Relaxed surfaces of Nb2O5 (C2/m)

Miller indices refer to the conventional cell with roughly a = 29.0 Å, b = 3.8 Å, c = 17.9 Å, beta = 125.1°. A slab's termination, or an adsorbate's site, needn't be the most stable one. Unless it was free, the lattice is the bulk crystal's, which may come from another functional.

A (001) slab with H2O added as an adsorbate (H2Nb32O81), relaxed in r2SCAN with the first 30 atoms held:
115
Lattice="7.5994 0 0 -1.8999 14.3761 0 0 0 27.6776" pbc="T T F"
O 1.896 5.233 6.326
O 5.697 5.234 6.326
O -0.003 7.227 6.283
O 3.797 7.226 6.281
O -0.004 11.345 6.282
O 3.796 11.346 6.281
O 1.897 13.339 6.326
O 5.698 13.339 6.326
O 1.897 1.254 6.365
O 5.697 1.254 6.365
O -0.003 2.942 6.364
O 3.797 2.942 6.364
O 1.897 9.286 6.502
O 5.696 9.286 6.501
Nb -0.002 0.698 6.791
Nb 3.798 0.699 6.791
Nb 1.897 3.498 6.791
Nb 5.697 3.498 6.791
Nb 1.901 7.38 6.782
Nb 5.7 7.379 6.782
Nb 1.89 11.193 6.782
Nb 5.69 11.193 6.782
O 1.903 7.236 8.537
O 5.7 7.238 8.537
O 1.89 11.335 8.537
O 5.688 11.335 8.538
O -0.002 0.748 8.558
O 3.798 0.747 8.558
O 1.898 3.449 8.557
O 5.698 3.449 8.557
O 1.897 1.212 10.532
O 5.697 1.211 10.535
O -0.004 2.98 10.53
O 3.796 2.985 10.525
O 0.016 7.199 10.491
O 3.815 7.192 10.495
O 1.9 9.286 10.484
O 5.692 9.289 10.5
O -0.023 11.375 10.492
O 3.776 11.38 10.494
O 1.892 5.288 10.632
O 5.698 5.288 10.626
O 1.896 13.283 10.633
O 5.699 13.286 10.625
Nb -0.001 0.678 10.723
Nb 3.798 0.676 10.693
Nb 1.895 3.519 10.695
Nb 5.695 3.52 10.692
Nb 1.992 7.403 10.685
Nb 5.791 7.405 10.685
Nb 1.8 11.166 10.684
Nb 5.599 11.175 10.682
O 0 0.859 12.612
O 3.792 0.887 12.586
O 1.894 3.308 12.584
O 5.698 3.313 12.583
O 1.92 7.383 12.588
O 5.723 7.363 12.585
O 1.871 11.189 12.587
O 5.673 11.222 12.586
Nb -0.003 0.678 14.524
Nb 3.796 0.677 14.472
Nb 1.893 3.523 14.474
Nb 5.694 3.52 14.472
O 1.889 5.291 14.534
O 5.698 5.289 14.542
Nb 1.992 7.407 14.488
Nb 5.79 7.401 14.485
Nb 1.804 11.17 14.486
Nb 5.602 11.169 14.483
O 1.892 13.284 14.534
O 5.694 1.214 14.648
O 3.794 2.986 14.637
O 5.702 13.287 14.604
O 1.897 1.215 14.665
O -0.005 2.987 14.65
O 0.016 7.204 14.686
O 3.815 7.19 14.684
O 1.905 9.289 14.696
O 5.686 9.285 14.661
O -0.022 11.372 14.682
O 3.778 11.386 14.681
O 3.813 0.732 16.609
O 1.911 3.463 16.609
O 5.679 3.454 16.608
O 1.905 7.23 16.639
O 5.702 7.244 16.641
O 1.89 11.343 16.646
O 5.692 11.274 16.633
O -0.024 0.793 16.659
Nb 0 0.689 18.442
Nb 3.797 0.699 18.374
Nb 1.894 3.499 18.375
Nb 5.696 3.496 18.373
Nb 1.905 7.373 18.393
Nb 5.704 7.363 18.397
Nb 1.895 11.19 18.398
Nb 5.695 11.164 18.387
O 1.9 9.284 18.673
O 5.699 9.267 18.711
O 1.91 1.252 18.785
O 5.682 1.261 18.837
O 3.795 2.938 18.809
O -0.005 2.964 18.783
O 5.708 13.296 18.794
O 1.902 5.233 18.852
O 5.69 5.231 18.852
O 0.001 7.219 18.897
O 3.797 7.223 18.898
O -0.001 11.335 18.909
O 3.803 11.337 18.908
O 1.901 13.342 18.876
O -0.014 0.716 20.891
H 6.652 0.712 21.133
H -1.611 14.191 21.059

A (001) slab with H2O added as an adsorbate (H2Nb32O81), relaxed in r2SCAN with the first 30 atoms held:
115
Lattice="7.5994 0 0 -1.8999 14.3761 0 0 0 27.6776" pbc="T T F"
O 1.896 5.233 6.326
O 5.697 5.234 6.326
O -0.003 7.227 6.283
O 3.797 7.226 6.281
O -0.004 11.345 6.282
O 3.796 11.346 6.281
O 1.897 13.339 6.326
O 5.698 13.339 6.326
O 1.897 1.254 6.365
O 5.697 1.254 6.365
O -0.003 2.942 6.364
O 3.797 2.942 6.364
O 1.897 9.286 6.502
O 5.696 9.286 6.501
Nb -0.002 0.698 6.791
Nb 3.798 0.699 6.791
Nb 1.897 3.498 6.791
Nb 5.697 3.498 6.791
Nb 1.901 7.38 6.782
Nb 5.7 7.379 6.782
Nb 1.89 11.193 6.782
Nb 5.69 11.193 6.782
O 1.903 7.236 8.537
O 5.7 7.238 8.537
O 1.89 11.335 8.537
O 5.688 11.335 8.538
O -0.002 0.748 8.558
O 3.798 0.747 8.558
O 1.898 3.449 8.557
O 5.698 3.449 8.557
O 1.899 1.214 10.526
O 5.698 1.212 10.526
O -0.003 2.984 10.526
O 3.796 2.987 10.527
O 0.016 7.207 10.493
O 3.815 7.183 10.495
O 1.916 9.291 10.496
O 5.683 9.286 10.487
O -0.018 11.368 10.503
O 3.779 11.39 10.503
O 1.889 5.29 10.633
O 5.703 5.288 10.626
O 1.895 13.286 10.634
O 5.706 13.286 10.627
Nb 0.001 0.677 10.694
Nb 3.798 0.678 10.696
Nb 1.895 3.524 10.695
Nb 5.697 3.52 10.695
Nb 1.993 7.415 10.68
Nb 5.79 7.404 10.683
Nb 1.808 11.177 10.724
Nb 5.605 11.169 10.678
O -0.004 0.886 12.585
O 3.797 0.881 12.587
O 1.896 3.312 12.587
O 5.697 3.315 12.586
O 1.92 7.381 12.588
O 5.72 7.37 12.585
O 1.871 11.196 12.613
O 5.679 11.201 12.583
Nb -0.002 0.678 14.474
Nb 3.8 0.677 14.478
Nb 1.895 3.519 14.475
Nb 5.693 3.521 14.476
O 1.903 5.288 14.541
O 5.684 5.288 14.544
Nb 1.988 7.401 14.482
Nb 5.791 7.404 14.484
Nb 1.799 11.166 14.542
Nb 5.602 11.169 14.478
O 5.691 13.287 14.541
O 1.897 1.213 14.646
O 5.698 1.217 14.647
O -0.004 2.989 14.649
O 3.795 2.985 14.648
O 1.907 13.287 14.563
O 0.014 7.181 14.681
O 3.814 7.211 14.682
O 1.876 9.284 14.708
O 5.714 9.285 14.677
O -0.021 11.396 14.693
O 3.781 11.369 14.684
O -0.004 0.753 16.615
O 3.794 0.773 16.613
O 1.895 3.455 16.62
O 5.696 3.455 16.621
O 1.9 7.214 16.636
O 5.7 7.231 16.639
O 5.696 11.325 16.618
O 1.905 11.325 16.68
Nb -0.006 0.697 18.38
Nb 3.795 0.706 18.378
Nb 1.894 3.494 18.386
Nb 5.696 3.497 18.386
Nb 1.898 7.361 18.388
Nb 5.699 7.369 18.393
Nb 5.701 11.182 18.371
Nb 1.911 11.191 18.456
O 1.889 9.265 18.679
O 5.693 9.273 18.684
O 1.894 1.256 18.813
O 5.696 1.256 18.811
O -0.005 2.942 18.814
O 3.795 2.946 18.816
O 1.893 13.345 18.82
O 5.692 13.335 18.834
O 1.892 5.228 18.866
O 5.696 5.232 18.862
O -0.004 7.223 18.908
O 3.795 7.22 18.902
O -0.031 11.329 18.895
O 3.821 11.33 18.906
O 1.837 11.128 20.881
H 0.958 10.742 20.976
H 2.466 10.44 21.125

A (001) slab with H2O added as an adsorbate (H2Nb32O81), relaxed in r2SCAN with the first 30 atoms held:
115
Lattice="7.5994 0 0 -1.8999 14.3761 0 0 0 27.6776" pbc="T T F"
O 1.896 5.233 6.326
O 5.697 5.234 6.326
O -0.003 7.227 6.283
O 3.797 7.226 6.281
O -0.004 11.345 6.282
O 3.796 11.346 6.281
O 1.897 13.339 6.326
O 5.698 13.339 6.326
O 1.897 1.254 6.365
O 5.697 1.254 6.365
O -0.003 2.942 6.364
O 3.797 2.942 6.364
O 1.897 9.286 6.502
O 5.696 9.286 6.501
Nb -0.002 0.698 6.791
Nb 3.798 0.699 6.791
Nb 1.897 3.498 6.791
Nb 5.697 3.498 6.791
Nb 1.901 7.38 6.782
Nb 5.7 7.379 6.782
Nb 1.89 11.193 6.782
Nb 5.69 11.193 6.782
O 1.903 7.236 8.537
O 5.7 7.238 8.537
O 1.89 11.335 8.537
O 5.688 11.335 8.538
O -0.002 0.748 8.558
O 3.798 0.747 8.558
O 1.898 3.449 8.557
O 5.698 3.449 8.557
O 1.896 1.212 10.544
O 5.696 1.205 10.546
O -0.005 2.971 10.525
O 3.795 2.989 10.525
O 0.016 7.211 10.491
O 3.817 7.177 10.489
O 1.916 9.288 10.472
O 5.681 9.296 10.486
O -0.02 11.367 10.491
O 3.777 11.397 10.489
O 1.884 5.287 10.64
O 5.71 5.288 10.638
O 1.89 13.284 10.636
O 5.709 13.289 10.642
Nb 3.797 0.676 10.689
Nb 1.892 3.517 10.687
Nb 5.697 3.519 10.679
Nb 1.995 7.405 10.682
Nb 5.79 7.416 10.676
Nb 1.802 11.166 10.677
Nb 5.598 11.185 10.674
Nb -0.001 0.681 10.782
O 3.784 0.892 12.588
O 1.872 3.288 12.576
O 5.715 3.282 12.57
O 1.928 7.407 12.58
O 5.719 7.394 12.576
O 1.881 11.19 12.581
O 5.676 11.214 12.582
O -0.006 0.839 12.662
Nb 5.694 3.522 14.445
Nb 3.79 0.685 14.468
Nb 1.885 3.532 14.457
O 1.871 5.301 14.483
O 5.715 5.292 14.469
Nb 2 7.416 14.482
Nb 5.793 7.4 14.471
Nb 1.815 11.177 14.476
Nb 5.607 11.161 14.474
O 1.885 13.291 14.535
Nb -0.007 0.672 14.615
O 3.791 2.997 14.605
O 5.716 13.284 14.65
O 1.889 1.222 14.7
O 5.69 1.218 14.676
O -0.008 2.986 14.686
O 0.019 7.23 14.672
O 3.819 7.176 14.678
O 1.931 9.297 14.698
O 5.668 9.282 14.685
O -0.014 11.36 14.666
O 3.785 11.405 14.673
O 3.801 0.756 16.596
O 1.953 3.543 16.585
O 5.645 3.543 16.582
O 1.907 7.23 16.622
O 5.712 7.16 16.619
O 5.714 11.283 16.62
O 1.903 11.356 16.641
O -0.05 0.726 16.78
Nb 5.685 3.52 18.341
Nb 1.926 3.556 18.348
Nb 3.813 0.724 18.357
Nb 5.709 7.291 18.374
Nb 1.911 7.391 18.376
Nb 5.719 11.07 18.362
Nb 1.918 11.206 18.39
Nb 0.031 0.836 18.603
O 5.658 1.353 18.749
O 0.011 2.996 18.696
O 5.713 9.215 18.664
O 1.93 9.294 18.656
O 1.947 1.329 18.754
O 3.8 3.009 18.788
O 1.921 13.361 18.845
O 5.714 5.24 18.902
O 1.908 5.275 18.863
O 0.016 7.227 18.874
O 3.813 7.218 18.87
O 0.017 11.298 18.893
O 3.839 11.323 18.886
O 5.775 13.236 18.934
H 5.793 13.259 19.906
O -0.066 0.801 20.602
H 6.798 0.924 21.204

A (001) slab with H2O added as an adsorbate (H2Nb32O81), relaxed in r2SCAN with the first 30 atoms held:
115
Lattice="7.5994 0 0 -1.8999 14.3761 0 0 0 27.6776" pbc="T T F"
O 1.896 5.233 6.326
O 5.697 5.234 6.326
O -0.003 7.227 6.283
O 3.797 7.226 6.281
O -0.004 11.345 6.282
O 3.796 11.346 6.281
O 1.897 13.339 6.326
O 5.698 13.339 6.326
O 1.897 1.254 6.365
O 5.697 1.254 6.365
O -0.003 2.942 6.364
O 3.797 2.942 6.364
O 1.897 9.286 6.502
O 5.696 9.286 6.501
Nb -0.002 0.698 6.791
Nb 3.798 0.699 6.791
Nb 1.897 3.498 6.791
Nb 5.697 3.498 6.791
Nb 1.901 7.38 6.782
Nb 5.7 7.379 6.782
Nb 1.89 11.193 6.782
Nb 5.69 11.193 6.782
O 1.903 7.236 8.537
O 5.7 7.238 8.537
O 1.89 11.335 8.537
O 5.688 11.335 8.538
O -0.002 0.748 8.558
O 3.798 0.747 8.558
O 1.898 3.449 8.557
O 5.698 3.449 8.557
O 1.897 1.212 10.531
O 5.698 1.211 10.535
O -0.004 2.98 10.53
O 3.796 2.985 10.524
O 0.015 7.195 10.492
O 3.815 7.196 10.495
O 1.895 9.286 10.482
O 5.698 9.29 10.5
O -0.022 11.379 10.492
O 3.776 11.376 10.495
O 1.894 5.288 10.633
O 5.695 5.288 10.625
O 1.899 13.283 10.633
O 5.697 13.286 10.625
Nb -0.001 0.678 10.723
Nb 3.798 0.675 10.693
Nb 1.895 3.519 10.694
Nb 5.695 3.52 10.691
Nb 1.992 7.403 10.685
Nb 5.792 7.406 10.684
Nb 1.799 11.166 10.683
Nb 5.599 11.175 10.682
O 0.002 0.858 12.612
O 3.791 0.888 12.585
O 1.894 3.306 12.584
O 5.698 3.314 12.583
O 1.919 7.385 12.587
O 5.722 7.363 12.585
O 1.87 11.188 12.587
O 5.674 11.223 12.586
Nb -0.002 0.678 14.524
Nb 3.797 0.677 14.471
Nb 1.894 3.523 14.473
Nb 5.694 3.52 14.471
O 1.894 5.292 14.53
O 5.693 5.289 14.542
Nb 1.991 7.408 14.488
Nb 5.791 7.402 14.484
Nb 1.803 11.17 14.485
Nb 5.603 11.169 14.483
O 1.898 13.284 14.534
O 5.695 1.216 14.647
O 3.794 2.985 14.637
O 5.698 13.287 14.605
O 1.898 1.213 14.666
O -0.004 2.989 14.65
O 0.015 7.197 14.686
O 3.815 7.199 14.683
O 1.896 9.289 14.697
O 5.697 9.286 14.661
O -0.021 11.38 14.683
O 3.778 11.378 14.681
O 3.817 0.731 16.607
O 1.911 3.467 16.609
O 5.68 3.454 16.608
O 1.904 7.227 16.638
O 5.701 7.242 16.64
O 1.893 11.345 16.645
O 5.693 11.275 16.635
O -0.024 0.793 16.661
Nb 0.002 0.69 18.442
Nb 3.798 0.698 18.372
Nb 1.895 3.499 18.375
Nb 5.695 3.496 18.373
Nb 1.902 7.372 18.392
Nb 5.701 7.361 18.396
Nb 1.895 11.19 18.397
Nb 5.696 11.162 18.389
O 1.9 9.283 18.67
O 5.701 9.265 18.71
O 1.911 1.254 18.782
O 5.681 1.261 18.835
O 3.795 2.94 18.809
O -0.005 2.964 18.782
O 5.711 13.296 18.8
O 1.904 5.232 18.854
O 5.69 5.231 18.853
O 0.002 7.217 18.896
O 3.797 7.222 18.898
O 0 11.332 18.909
O 3.802 11.335 18.908
O 1.901 13.342 18.874
O -0.034 0.762 20.886
H 6.624 0.782 21.095
H -1.652 14.239 21.093

A (001) slab with H2O added as an adsorbate (H2Nb32O81), relaxed in r2SCAN with the first 30 atoms held:
115
Lattice="7.5994 0 0 -1.8999 14.3761 0 0 0 27.6776" pbc="T T F"
O 1.896 5.233 6.326
O 5.697 5.234 6.326
O -0.003 7.227 6.283
O 3.797 7.226 6.281
O -0.004 11.345 6.282
O 3.796 11.346 6.281
O 1.897 13.339 6.326
O 5.698 13.339 6.326
O 1.897 1.254 6.365
O 5.697 1.254 6.365
O -0.003 2.942 6.364
O 3.797 2.942 6.364
O 1.897 9.286 6.502
O 5.696 9.286 6.501
Nb -0.002 0.698 6.791
Nb 3.798 0.699 6.791
Nb 1.897 3.498 6.791
Nb 5.697 3.498 6.791
Nb 1.901 7.38 6.782
Nb 5.7 7.379 6.782
Nb 1.89 11.193 6.782
Nb 5.69 11.193 6.782
O 1.903 7.236 8.537
O 5.7 7.238 8.537
O 1.89 11.335 8.537
O 5.688 11.335 8.538
O -0.002 0.748 8.558
O 3.798 0.747 8.558
O 1.898 3.449 8.557
O 5.698 3.449 8.557
O 1.898 1.212 10.526
O 5.697 1.213 10.527
O -0.004 2.986 10.526
O 3.796 2.985 10.527
O 0.016 7.197 10.492
O 3.815 7.192 10.495
O 1.904 9.29 10.496
O 5.696 9.286 10.487
O -0.018 11.376 10.513
O 3.779 11.381 10.493
O 1.895 5.29 10.633
O 5.697 5.288 10.627
O 1.9 13.285 10.633
O 5.701 13.285 10.627
Nb 0 0.677 10.694
Nb 3.799 0.678 10.696
Nb 1.895 3.523 10.694
Nb 5.695 3.52 10.695
Nb 1.992 7.415 10.679
Nb 5.792 7.403 10.683
Nb 1.808 11.177 10.724
Nb 5.604 11.168 10.677
O -0.005 0.886 12.585
O 3.795 0.881 12.588
O 1.895 3.312 12.587
O 5.695 3.315 12.587
O 1.917 7.379 12.588
O 5.721 7.369 12.584
O 1.891 11.197 12.612
O 5.66 11.2 12.583
Nb -0.004 0.678 14.474
Nb 3.797 0.677 14.479
Nb 1.892 3.519 14.475
Nb 5.692 3.52 14.476
O 1.894 5.288 14.543
O 5.69 5.288 14.545
Nb 1.988 7.4 14.481
Nb 5.788 7.404 14.484
Nb 1.804 11.165 14.54
Nb 5.601 11.169 14.478
O 5.696 13.287 14.54
O 1.894 1.214 14.647
O 5.695 1.214 14.646
O -0.007 2.987 14.649
O 3.793 2.986 14.649
O 1.901 13.287 14.563
O 0.012 7.193 14.684
O 3.812 7.197 14.68
O 1.893 9.284 14.706
O 5.697 9.284 14.677
O -0.02 11.383 14.666
O 3.783 11.38 14.708
O -0.009 0.754 16.614
O 3.791 0.768 16.614
O 1.891 3.454 16.621
O 5.691 3.453 16.621
O 1.899 7.22 16.638
O 5.696 7.228 16.638
O 5.735 11.328 16.614
O 1.873 11.321 16.681
Nb -0.012 0.697 18.379
Nb 3.788 0.703 18.38
Nb 1.888 3.494 18.386
Nb 5.689 3.496 18.386
Nb 1.894 7.36 18.39
Nb 5.692 7.369 18.392
Nb 5.712 11.183 18.368
Nb 1.922 11.188 18.456
O 1.894 9.267 18.691
O 5.685 9.274 18.674
O 1.887 1.256 18.812
O 5.688 1.255 18.811
O -0.012 2.941 18.814
O 3.788 2.945 18.816
O 1.882 13.343 18.825
O 5.686 13.335 18.832
O 1.886 5.229 18.864
O 5.691 5.231 18.86
O -0.01 7.224 18.903
O 3.789 7.218 18.904
O -0.043 11.335 18.932
O 3.814 11.339 18.865
H 0.8 11.031 20.846
O 1.761 11.149 20.882
H 2.125 10.299 21.151

A (001) slab with NH3 added as an adsorbate (H3NNb32O80), relaxed in r2SCAN with the first 30 atoms held:
116
Lattice="7.5994 0 0 -1.8999 14.3761 0 0 0 27.6776" pbc="T T F"
O 1.896 5.233 6.326
O 5.697 5.234 6.326
O -0.003 7.227 6.283
O 3.797 7.226 6.281
O -0.004 11.345 6.282
O 3.796 11.346 6.281
O 1.897 13.339 6.326
O 5.698 13.339 6.326
O 1.897 1.254 6.365
O 5.697 1.254 6.365
O -0.003 2.942 6.364
O 3.797 2.942 6.364
O 1.897 9.286 6.502
O 5.696 9.286 6.501
Nb -0.002 0.698 6.791
Nb 3.798 0.699 6.791
Nb 1.897 3.498 6.791
Nb 5.697 3.498 6.791
Nb 1.901 7.38 6.782
Nb 5.7 7.379 6.782
Nb 1.89 11.193 6.782
Nb 5.69 11.193 6.782
O 1.903 7.236 8.537
O 5.7 7.238 8.537
O 1.89 11.335 8.537
O 5.688 11.335 8.538
O -0.002 0.748 8.558
O 3.798 0.747 8.558
O 1.898 3.449 8.557
O 5.698 3.449 8.557
O 1.898 1.211 10.527
O 5.697 1.208 10.525
O -0.004 2.98 10.525
O 3.795 2.986 10.525
O 0.014 7.195 10.514
O 3.81 7.192 10.5
O 1.886 9.28 10.499
O 5.696 9.289 10.482
O -0.023 11.381 10.492
O 3.775 11.377 10.499
O 1.888 5.286 10.639
O 5.696 5.286 10.628
O 1.895 13.282 10.635
O 5.697 13.285 10.625
Nb -0.002 0.677 10.695
Nb 3.798 0.67 10.692
Nb 1.895 3.516 10.695
Nb 5.693 3.52 10.691
Nb 5.785 7.407 10.669
Nb 1.799 11.146 10.672
Nb 5.601 11.171 10.684
Nb 1.989 7.387 10.754
O -0.002 0.883 12.587
O 3.798 0.884 12.588
O 1.897 3.31 12.586
O 5.697 3.306 12.583
O 1.943 7.382 12.627
O 5.698 7.376 12.576
O 1.868 11.188 12.589
O 5.678 11.203 12.584
Nb 0.001 0.677 14.476
Nb 3.801 0.68 14.472
Nb 1.899 3.523 14.476
Nb 5.698 3.519 14.469
O 5.695 5.286 14.532
Nb 5.797 7.403 14.465
Nb 1.807 11.178 14.475
Nb 5.609 11.167 14.484
O 1.903 13.287 14.545
O 5.699 13.286 14.544
O -0.002 2.986 14.648
O 3.799 2.981 14.649
O 1.907 5.287 14.551
Nb 1.998 7.413 14.587
O 1.9 1.21 14.653
O 5.7 1.212 14.653
O 0.019 7.186 14.651
O 3.824 7.2 14.709
O 1.898 9.293 14.725
O 5.708 9.29 14.678
O -0.019 11.383 14.689
O 3.781 11.374 14.678
O -0.001 0.742 16.623
O 3.798 0.741 16.625
O 1.898 3.453 16.617
O 5.695 3.45 16.614
O 5.737 7.233 16.603
O 1.895 11.368 16.644
O 5.682 11.353 16.638
O 1.889 7.227 16.686
Nb -0.001 0.699 18.387
Nb 3.799 0.705 18.388
Nb 1.898 3.489 18.383
Nb 5.699 3.496 18.378
Nb 5.722 7.386 18.355
Nb 1.891 11.231 18.393
Nb 5.685 11.201 18.39
Nb 1.92 7.411 18.48
O 1.907 9.31 18.687
O 5.684 9.298 18.661
O 1.899 1.255 18.821
O 5.699 1.254 18.818
O -0.004 2.938 18.816
O 3.8 2.934 18.819
O 1.9 5.21 18.882
O 5.698 5.229 18.851
O -0.034 7.23 18.9
O 3.832 7.218 18.863
O -0.004 11.343 18.896
O 3.796 11.364 18.915
O 1.893 13.346 18.876
O 5.702 13.342 18.868
N 1.934 7.332 20.893
H 2.444 6.509 21.186
H 0.984 7.275 21.239
H 2.387 8.149 21.283

A (001) slab with NH3 added as an adsorbate (H3NNb32O80), relaxed in r2SCAN with the first 30 atoms held:
116
Lattice="7.5994 0 0 -1.8999 14.3761 0 0 0 27.6776" pbc="T T F"
O 1.896 5.233 6.326
O 5.697 5.234 6.326
O -0.003 7.227 6.283
O 3.797 7.226 6.281
O -0.004 11.345 6.282
O 3.796 11.346 6.281
O 1.897 13.339 6.326
O 5.698 13.339 6.326
O 1.897 1.254 6.365
O 5.697 1.254 6.365
O -0.003 2.942 6.364
O 3.797 2.942 6.364
O 1.897 9.286 6.502
O 5.696 9.286 6.501
Nb -0.002 0.698 6.791
Nb 3.798 0.699 6.791
Nb 1.897 3.498 6.791
Nb 5.697 3.498 6.791
Nb 1.901 7.38 6.782
Nb 5.7 7.379 6.782
Nb 1.89 11.193 6.782
Nb 5.69 11.193 6.782
O 1.903 7.236 8.537
O 5.7 7.238 8.537
O 1.89 11.335 8.537
O 5.688 11.335 8.538
O -0.002 0.748 8.558
O 3.798 0.747 8.558
O 1.898 3.449 8.557
O 5.698 3.449 8.557
O 1.898 1.212 10.536
O 5.697 1.212 10.536
O -0.004 2.985 10.521
O 3.796 2.98 10.532
O 0.015 7.193 10.493
O 3.815 7.2 10.493
O 1.893 9.292 10.503
O 5.699 9.286 10.481
O -0.024 11.38 10.494
O 3.777 11.376 10.491
O 1.897 5.288 10.625
O 5.692 5.289 10.632
O 1.898 13.287 10.626
O 5.697 13.283 10.634
Nb -0.001 0.676 10.69
Nb 3.798 0.679 10.739
Nb 1.895 3.52 10.688
Nb 5.695 3.519 10.69
Nb 1.992 7.408 10.684
Nb 5.792 7.404 10.685
Nb 1.798 11.179 10.682
Nb 5.598 11.166 10.682
O -0.003 0.89 12.584
O 3.796 0.851 12.624
O 1.895 3.311 12.58
O 5.698 3.306 12.579
O 1.921 7.361 12.584
O 5.72 7.388 12.587
O 1.874 11.229 12.587
O 5.669 11.186 12.587
Nb -0.003 0.678 14.468
Nb 1.894 3.521 14.466
Nb 5.694 3.524 14.466
O 1.891 5.29 14.535
O 5.696 5.293 14.523
Nb 1.99 7.4 14.483
Nb 5.79 7.408 14.487
Nb 1.804 11.169 14.482
Nb 5.603 11.171 14.485
O 5.699 13.284 14.53
Nb 3.797 0.679 14.551
O -0.005 2.986 14.638
O 3.795 2.993 14.642
O 1.895 13.287 14.629
O 1.894 1.218 14.658
O 5.699 1.217 14.657
O 0.014 7.201 14.688
O 3.814 7.199 14.687
O 1.895 9.284 14.654
O 5.695 9.29 14.701
O -0.022 11.379 14.682
O 3.778 11.38 14.685
O -0.005 0.725 16.604
O 1.89 3.464 16.604
O 5.703 3.47 16.601
O 1.903 7.238 16.643
O 5.701 7.22 16.639
O 1.889 11.247 16.638
O 5.69 11.346 16.648
O 3.796 0.821 16.669
Nb -0.004 0.696 18.368
Nb 1.898 3.492 18.367
Nb 5.694 3.496 18.366
Nb 1.901 7.35 18.399
Nb 5.7 7.367 18.392
Nb 1.891 11.146 18.391
Nb 5.691 11.186 18.398
Nb 3.797 0.673 18.464
O 1.899 9.252 18.725
O 5.693 9.277 18.669
O 1.878 1.261 18.805
O 5.715 1.26 18.805
O -0.004 2.939 18.803
O 3.796 2.976 18.809
O 1.896 13.279 18.772
O 1.885 5.225 18.864
O 5.707 5.225 18.861
O -0.006 7.216 18.9
O 3.8 7.205 18.901
O -0.003 11.323 18.912
O 3.795 11.325 18.911
O 5.697 13.341 18.881
N 3.799 0.745 20.894
H 2.982 0.249 21.23
H 4.615 0.244 21.226
H 3.803 1.669 21.309

A (001) slab with NH3 added as an adsorbate (H3NNb32O80), relaxed in r2SCAN with the first 30 atoms held:
116
Lattice="7.5994 0 0 -1.8999 14.3761 0 0 0 27.6776" pbc="T T F"
O 1.896 5.233 6.326
O 5.697 5.234 6.326
O -0.003 7.227 6.283
O 3.797 7.226 6.281
O -0.004 11.345 6.282
O 3.796 11.346 6.281
O 1.897 13.339 6.326
O 5.698 13.339 6.326
O 1.897 1.254 6.365
O 5.697 1.254 6.365
O -0.003 2.942 6.364
O 3.797 2.942 6.364
O 1.897 9.286 6.502
O 5.696 9.286 6.501
Nb -0.002 0.698 6.791
Nb 3.798 0.699 6.791
Nb 1.897 3.498 6.791
Nb 5.697 3.498 6.791
Nb 1.901 7.38 6.782
Nb 5.7 7.379 6.782
Nb 1.89 11.193 6.782
Nb 5.69 11.193 6.782
O 1.903 7.236 8.537
O 5.7 7.238 8.537
O 1.89 11.335 8.537
O 5.688 11.335 8.538
O -0.002 0.748 8.558
O 3.798 0.747 8.558
O 1.898 3.449 8.557
O 5.698 3.449 8.557
O 1.898 1.21 10.527
O 5.696 1.208 10.525
O -0.004 2.98 10.525
O 3.795 2.986 10.525
O 0.013 7.196 10.509
O 3.809 7.19 10.506
O 1.889 9.281 10.498
O 5.692 9.288 10.482
O -0.023 11.379 10.494
O 3.775 11.379 10.497
O 1.888 5.286 10.642
O 5.695 5.286 10.627
O 1.895 13.282 10.636
O 5.696 13.285 10.627
Nb -0.003 0.676 10.694
Nb 3.798 0.67 10.692
Nb 1.894 3.516 10.695
Nb 5.693 3.519 10.691
Nb 5.784 7.406 10.669
Nb 1.8 11.147 10.672
Nb 5.6 11.169 10.682
Nb 1.986 7.388 10.753
O -0.002 0.883 12.587
O 3.798 0.886 12.587
O 1.898 3.306 12.586
O 5.698 3.305 12.583
O 1.93 7.386 12.627
O 5.708 7.376 12.577
O 1.872 11.187 12.589
O 5.675 11.202 12.584
Nb 0.002 0.677 14.474
Nb 3.801 0.68 14.47
Nb 1.898 3.522 14.475
Nb 5.697 3.519 14.469
O 1.905 5.287 14.546
O 5.694 5.286 14.531
Nb 5.798 7.404 14.466
Nb 1.808 11.177 14.474
Nb 5.609 11.167 14.482
O 1.905 13.287 14.541
O 5.7 13.286 14.543
O -0.002 2.985 14.648
O 3.799 2.981 14.649
Nb 1.998 7.413 14.584
O 1.9 1.21 14.654
O 5.7 1.211 14.653
O 0.017 7.187 14.665
O 3.822 7.198 14.695
O 1.9 9.294 14.728
O 5.706 9.29 14.678
O -0.018 11.381 14.686
O 3.783 11.375 14.684
O 0 0.74 16.623
O 3.798 0.738 16.625
O 5.7 3.45 16.614
O 1.898 3.457 16.616
O 5.713 7.233 16.603
O 5.692 11.348 16.64
O 1.895 11.377 16.644
O 1.895 7.223 16.683
Nb -0.001 0.698 18.387
Nb 3.8 0.705 18.388
Nb 1.898 3.488 18.382
Nb 5.7 3.495 18.378
Nb 5.703 7.384 18.355
Nb 1.895 11.232 18.392
Nb 5.694 11.199 18.391
Nb 1.899 7.41 18.476
O 1.899 9.31 18.673
O 5.7 9.297 18.667
O 1.899 1.254 18.82
O 5.699 1.253 18.817
O -0.003 2.936 18.816
O 3.801 2.933 18.815
O 1.901 5.208 18.887
O 5.698 5.228 18.85
O -0.032 7.222 18.885
O 3.831 7.223 18.871
O 0 11.353 18.906
O 3.798 11.352 18.909
O 1.9 13.346 18.88
O 5.699 13.341 18.868
N 1.929 7.384 20.891
H 2.106 6.436 21.199
H 2.67 7.979 21.239
H 1.042 7.691 21.27
